Relaxed structures: Zn(0001) on SiO2(110) (rutile structure)

The metal film is strained to fit the substrate, and the learned potential PET-MAD placed it. DFT then relaxed the substrate's upper half and the film's two nearest planes, with the rest of the film rigid.

The interface (72 O, 36 Si and 64 Zn atoms), relaxed in r2SCAN+rVV10:
172
Lattice="-5.9049 8.0037 0 -5.9049 -8.0037 0 0 0 29.3208" pbc="T T F"
O -8.857 -2.671 5.5
O -2.952 -2.671 5.5
O -8.857 -0.003 5.5
O -2.952 -0.003 5.5
O -8.857 2.665 5.5
O -2.952 2.665 5.5
O -6.993 -4.004 6.537
O -4.816 -4.004 6.539
O -10.72 -1.336 6.539
Si -8.857 -1.337 6.499
O -6.993 -1.336 6.537
O -4.816 -1.336 6.539
Si -2.952 -1.337 6.499
O -1.088 -1.336 6.537
O -10.72 1.332 6.539
Si -8.857 1.331 6.499
O -6.993 1.332 6.537
O -4.816 1.332 6.539
Si -2.952 1.331 6.499
O -1.088 1.332 6.537
Si -8.857 3.999 6.499
O -6.993 4 6.537
O -4.816 4 6.539
Si -2.952 3.999 6.499
Si -5.904 -5.338 6.781
Si -5.904 -2.67 6.781
Si -5.904 -0.002 6.781
Si -5.904 2.666 6.781
Si -5.904 5.334 6.781
Si -5.904 8.002 6.781
O -8.857 -2.669 7.809
O -2.952 -2.669 7.809
O -8.857 -0.001 7.809
O -2.952 -0.001 7.809
O -8.857 2.667 7.809
O -2.952 2.667 7.809
O -5.905 -5.336 8.478
O -5.905 -2.669 8.478
O -5.905 -0.001 8.478
O 0 -0.001 8.478
O -5.905 2.667 8.478
O -5.905 5.335 8.478
Si -5.905 -6.67 9.617
O -7.711 -4.002 9.617
Si -5.905 -4.002 9.617
O -4.099 -4.002 9.617
Si -8.857 -2.668 9.617
Si -2.953 -2.668 9.617
O -10.004 -1.334 9.617
O -7.711 -1.334 9.617
Si -5.905 -1.334 9.617
O -4.099 -1.334 9.617
O -1.806 -1.334 9.617
Si -8.857 0 9.617
Si -2.953 0 9.617
O -10.004 1.334 9.617
O -7.711 1.334 9.617
Si -5.905 1.334 9.617
O -4.099 1.334 9.617
O -1.806 1.334 9.617
Si -8.857 2.668 9.617
Si -2.953 2.668 9.617
O -7.711 4.002 9.617
Si -5.905 4.002 9.617
O -4.099 4.002 9.617
Si -5.905 6.67 9.617
O -5.905 -5.336 10.76
O -5.905 -2.668 10.759
O -5.905 -0.001 10.76
O 0 0 10.759
O -5.904 2.668 10.757
O -5.904 5.337 10.76
O -8.857 -2.667 11.427
O -2.953 -2.669 11.422
O -8.859 -0.001 11.423
O -2.952 -0.001 11.421
O -8.858 2.667 11.415
O -2.952 2.669 11.415
Si -5.905 -5.336 12.473
Si -5.904 -2.67 12.473
Si -5.903 -0.001 12.476
Si 0 0.001 12.472
Si -5.904 2.668 12.467
Si -5.906 5.336 12.477
O -7.005 -4 12.68
O -4.811 -4.004 12.68
Si -2.952 -4.003 12.697
O -10.71 -1.329 12.678
Si -8.857 -1.332 12.685
O -7.005 -1.338 12.676
O -4.811 -1.337 12.684
Si -2.952 -1.335 12.71
O -1.094 -1.333 12.683
O -10.711 1.331 12.679
Si -8.854 1.341 12.692
O -7.002 1.334 12.671
O -4.809 1.335 12.677
Si -2.953 1.333 12.7
O -1.094 1.335 12.68
O -7 3.999 12.675
O -4.807 4.002 12.673
Si -2.955 3.993 12.693
O -8.872 -2.665 13.718
O -2.95 -2.676 13.719
O -8.838 0 13.716
O -2.952 0.004 13.717
O -8.858 2.665 13.709
O -2.955 2.67 13.709
Zn -9.29 -2.551 15.976
Zn -8.223 -0.017 16.017
Zn -2.648 -3.486 16.245
Zn -6.358 -6.553 16.302
Zn -5.267 -4.021 16.316
Zn -6.752 -2.016 16.346
Zn -10.773 -0.551 16.344
Zn -5.63 0.476 16.263
Zn -3.061 0.915 16.305
Zn -9.674 2.001 16.343
Zn -7.102 2.476 16.314
Zn -4.498 2.963 16.313
Zn -5.967 4.967 16.256
Zn -7.84 -4.549 16.393
Zn -4.169 -1.53 16.431
Zn -1.548 -1.042 16.406
Zn -6.446 -5.085 18.711
Zn -3.854 -4.574 18.716
Zn -7.936 -3.078 18.716
Zn -5.352 -2.584 18.724
Zn -2.758 -2.085 18.735
Zn -9.386 -1.081 18.68
Zn -6.826 -0.576 18.697
Zn -4.238 -0.071 18.75
Zn -1.646 0.423 18.732
Zn -10.867 0.92 18.709
Zn -8.293 1.415 18.699
Zn -5.72 1.918 18.691
Zn -3.136 2.416 18.712
Zn -7.176 3.927 18.705
Zn -4.593 4.43 18.696
Zn -6.065 6.419 18.703
Zn -6.336 -6.558 21.054
Zn -7.812 -4.557 21.054
Zn -5.229 -4.057 21.054
Zn -2.645 -3.556 21.054
Zn -9.288 -2.556 21.054
Zn -6.705 -2.056 21.054
Zn -4.121 -1.555 21.054
Zn -1.538 -1.055 21.054
Zn -10.764 -0.555 21.054
Zn -8.181 -0.055 21.054
Zn -5.598 0.446 21.054
Zn -3.014 0.946 21.054
Zn -9.657 1.946 21.054
Zn -7.074 2.447 21.054
Zn -4.49 2.947 21.054
Zn -5.967 4.948 21.054
Zn -6.459 -5.057 23.424
Zn -3.875 -4.557 23.424
Zn -7.935 -3.056 23.424
Zn -5.352 -2.556 23.424
Zn -2.768 -2.056 23.424
Zn -9.411 -1.055 23.424
Zn -6.828 -0.555 23.424
Zn -4.244 -0.055 23.424
Zn -1.661 0.446 23.424
Zn -10.887 0.946 23.424
Zn -8.304 1.446 23.424
Zn -5.721 1.946 23.424
Zn -3.137 2.446 23.424
Zn -7.197 3.947 23.424
Zn -4.613 4.447 23.424
Zn -6.09 6.448 23.424

The strained film alone (64 Zn atoms), relaxed in r2SCAN+rVV10:
64
Lattice="-5.9049 8.0037 0 -5.9049 -8.0037 0 0 0 29.3208" pbc="T T F"
Zn -6.352 -6.543 16.313
Zn -7.825 -4.548 16.337
Zn -5.244 -4.037 16.318
Zn -2.656 -3.531 16.311
Zn -9.299 -2.536 16.275
Zn -6.716 -2.038 16.323
Zn -4.137 -1.534 16.34
Zn -1.552 -1.039 16.335
Zn -10.782 -0.535 16.324
Zn -8.195 -0.035 16.284
Zn -5.611 0.468 16.314
Zn -3.033 0.955 16.318
Zn -9.674 1.972 16.325
Zn -7.09 2.466 16.319
Zn -4.502 2.964 16.32
Zn -5.979 4.964 16.312
Zn -6.448 -5.082 18.716
Zn -3.863 -4.581 18.716
Zn -7.929 -3.081 18.71
Zn -5.343 -2.579 18.717
Zn -2.758 -2.082 18.719
Zn -9.399 -1.082 18.698
Zn -6.823 -0.58 18.707
Zn -4.238 -0.079 18.721
Zn -1.653 0.42 18.721
Zn -10.878 0.92 18.718
Zn -8.296 1.416 18.709
Zn -5.712 1.921 18.715
Zn -3.129 2.421 18.717
Zn -7.184 3.922 18.716
Zn -4.6 4.427 18.71
Zn -6.078 6.423 18.712
Zn -6.336 -6.558 21.054
Zn -7.812 -4.557 21.054
Zn -5.229 -4.057 21.054
Zn -2.645 -3.556 21.054
Zn -9.288 -2.556 21.054
Zn -6.705 -2.056 21.054
Zn -4.121 -1.555 21.054
Zn -1.538 -1.055 21.054
Zn -10.764 -0.555 21.054
Zn -8.181 -0.055 21.054
Zn -5.598 0.446 21.054
Zn -3.014 0.946 21.054
Zn -9.657 1.946 21.054
Zn -7.074 2.447 21.054
Zn -4.49 2.947 21.054
Zn -5.967 4.948 21.054
Zn -6.459 -5.057 23.424
Zn -3.875 -4.557 23.424
Zn -7.935 -3.056 23.424
Zn -5.352 -2.556 23.424
Zn -2.768 -2.056 23.424
Zn -9.411 -1.055 23.424
Zn -6.828 -0.555 23.424
Zn -4.244 -0.055 23.424
Zn -1.661 0.446 23.424
Zn -10.887 0.946 23.424
Zn -8.304 1.446 23.424
Zn -5.721 1.946 23.424
Zn -3.137 2.446 23.424
Zn -7.197 3.947 23.424
Zn -4.613 4.447 23.424
Zn -6.09 6.448 23.424

The substrate's slab alone (72 O and 36 Si atoms), relaxed in r2SCAN+rVV10:
108
Lattice="-5.9049 8.0037 0 -5.9049 -8.0037 0 0 0 29.3208" pbc="T T F"
O -8.857 -2.671 5.5
O -2.952 -2.671 5.5
O -8.857 -0.003 5.5
O -2.952 -0.003 5.5
O -8.857 2.665 5.5
O -2.952 2.665 5.5
O -6.993 -4.004 6.538
O -4.816 -4.004 6.539
O -10.72 -1.336 6.539
Si -8.857 -1.337 6.499
O -6.993 -1.336 6.538
O -4.816 -1.336 6.539
Si -2.952 -1.337 6.499
O -1.088 -1.336 6.538
O -10.72 1.332 6.539
Si -8.857 1.331 6.499
O -6.993 1.332 6.538
O -4.816 1.332 6.539
Si -2.952 1.331 6.499
O -1.088 1.332 6.538
Si -8.857 3.999 6.499
O -6.993 4 6.538
O -4.816 4 6.539
Si -2.952 3.999 6.499
Si -5.904 -5.338 6.781
Si -5.904 -2.67 6.781
Si -5.904 -0.002 6.781
Si -5.904 2.666 6.781
Si -5.904 5.334 6.781
Si -5.904 8.002 6.781
O -8.857 -2.669 7.809
O -2.952 -2.669 7.809
O -8.857 -0.001 7.809
O -2.952 -0.001 7.809
O -8.857 2.667 7.809
O -2.952 2.667 7.809
O -5.905 -5.336 8.478
O -5.905 -2.669 8.478
O -5.905 -0.001 8.478
O 0 -0.001 8.478
O -5.905 2.667 8.478
O -5.905 5.335 8.478
Si -5.905 -6.67 9.617
O -7.711 -4.002 9.617
Si -5.905 -4.002 9.617
O -4.099 -4.002 9.617
Si -8.857 -2.668 9.617
Si -2.953 -2.668 9.617
O -10.004 -1.334 9.617
O -7.711 -1.334 9.617
Si -5.905 -1.334 9.617
O -4.099 -1.334 9.617
O -1.806 -1.334 9.617
Si -8.857 0 9.617
Si -2.953 0 9.617
O -10.004 1.334 9.617
O -7.711 1.334 9.617
Si -5.905 1.334 9.617
O -4.099 1.334 9.617
O -1.806 1.334 9.617
Si -8.857 2.668 9.617
Si -2.953 2.668 9.617
O -7.711 4.002 9.617
Si -5.905 4.002 9.617
O -4.099 4.002 9.617
Si -5.905 6.67 9.617
O -5.905 -5.336 10.756
O -5.905 -2.668 10.756
O -5.905 0 10.756
O 0 -0.001 10.756
O -5.905 2.667 10.756
O -5.905 5.335 10.756
O -8.857 -2.669 11.425
O -2.953 -2.669 11.425
O -8.857 -0.001 11.425
O -2.953 -0.001 11.425
O -8.857 2.667 11.425
O -2.953 2.667 11.425
Si -5.905 -5.337 12.453
Si -5.905 -2.67 12.453
Si -5.905 -0.002 12.453
Si -5.905 2.666 12.453
Si -5.905 5.334 12.453
Si -5.905 8.002 12.453
O -6.994 -4.003 12.696
O -4.816 -4.003 12.696
O -10.721 -1.336 12.696
Si -8.857 -1.337 12.735
O -6.994 -1.336 12.696
O -4.816 -1.336 12.696
Si -2.952 -1.337 12.735
O -1.089 -1.336 12.696
O -10.721 1.332 12.696
Si -8.857 1.331 12.735
O -6.994 1.332 12.696
O -4.816 1.332 12.696
Si -2.952 1.331 12.735
O -1.089 1.332 12.696
Si -8.857 3.999 12.735
O -6.994 4 12.696
O -4.816 4 12.696
Si -2.952 3.999 12.735
O -8.857 -2.671 13.734
O -2.952 -2.671 13.734
O -8.857 -0.003 13.734
O -2.952 -0.003 13.734
O -8.857 2.665 13.734
O -2.952 2.665 13.734

The strained film alone (64 Zn atoms), relaxed in r2SCAN+rVV10:
64
Lattice="-5.9049 8.0037 0 -5.9049 -8.0037 0 0 0 29.3208" pbc="T T F"
Zn -6.455 -5.98 16.03
Zn -7.931 -3.979 16.03
Zn -5.347 -3.479 16.03
Zn -2.764 -2.979 16.03
Zn -9.407 -1.978 16.03
Zn -6.824 -1.478 16.03
Zn -4.24 -0.978 16.03
Zn -1.657 -0.478 16.03
Zn -10.883 0.022 16.03
Zn -8.3 0.523 16.03
Zn -5.717 1.023 16.03
Zn -3.133 1.523 16.03
Zn -9.776 2.524 16.03
Zn -7.193 3.024 16.03
Zn -4.609 3.524 16.03
Zn -6.086 5.525 16.03
Zn -5.075 -6.521 18.418
Zn -6.551 -4.52 18.418
Zn -3.967 -4.02 18.418
Zn -8.027 -2.519 18.418
Zn -5.444 -2.019 18.418
Zn -2.86 -1.519 18.418
Zn -9.503 -0.518 18.418
Zn -6.92 -0.018 18.418
Zn -4.337 0.482 18.418
Zn -1.753 0.982 18.418
Zn -8.396 1.983 18.418
Zn -5.813 2.483 18.418
Zn -3.229 2.983 18.418
Zn -7.289 4.484 18.418
Zn -4.706 4.984 18.418
Zn -6.182 6.985 18.418
Zn -6.433 -5.998 20.741
Zn -7.909 -3.997 20.741
Zn -5.326 -3.497 20.741
Zn -2.742 -2.996 20.741
Zn -9.385 -1.996 20.741
Zn -6.802 -1.496 20.741
Zn -4.219 -0.996 20.741
Zn -1.635 -0.495 20.741
Zn -10.862 0.005 20.741
Zn -8.278 0.505 20.741
Zn -5.695 1.005 20.741
Zn -3.111 1.506 20.741
Zn -9.755 2.506 20.741
Zn -7.171 3.006 20.741
Zn -4.588 3.507 20.741
Zn -6.064 5.508 20.741
Zn -5.08 -6.498 23.112
Zn -6.556 -4.497 23.112
Zn -3.973 -3.997 23.112
Zn -8.032 -2.496 23.112
Zn -5.449 -1.996 23.112
Zn -2.865 -1.496 23.112
Zn -9.508 -0.495 23.112
Zn -6.925 0.005 23.112
Zn -4.342 0.505 23.112
Zn -1.758 1.005 23.112
Zn -8.401 2.006 23.112
Zn -5.818 2.506 23.112
Zn -3.234 3.006 23.112
Zn -7.294 4.507 23.112
Zn -4.711 5.007 23.112
Zn -6.187 7.008 23.112
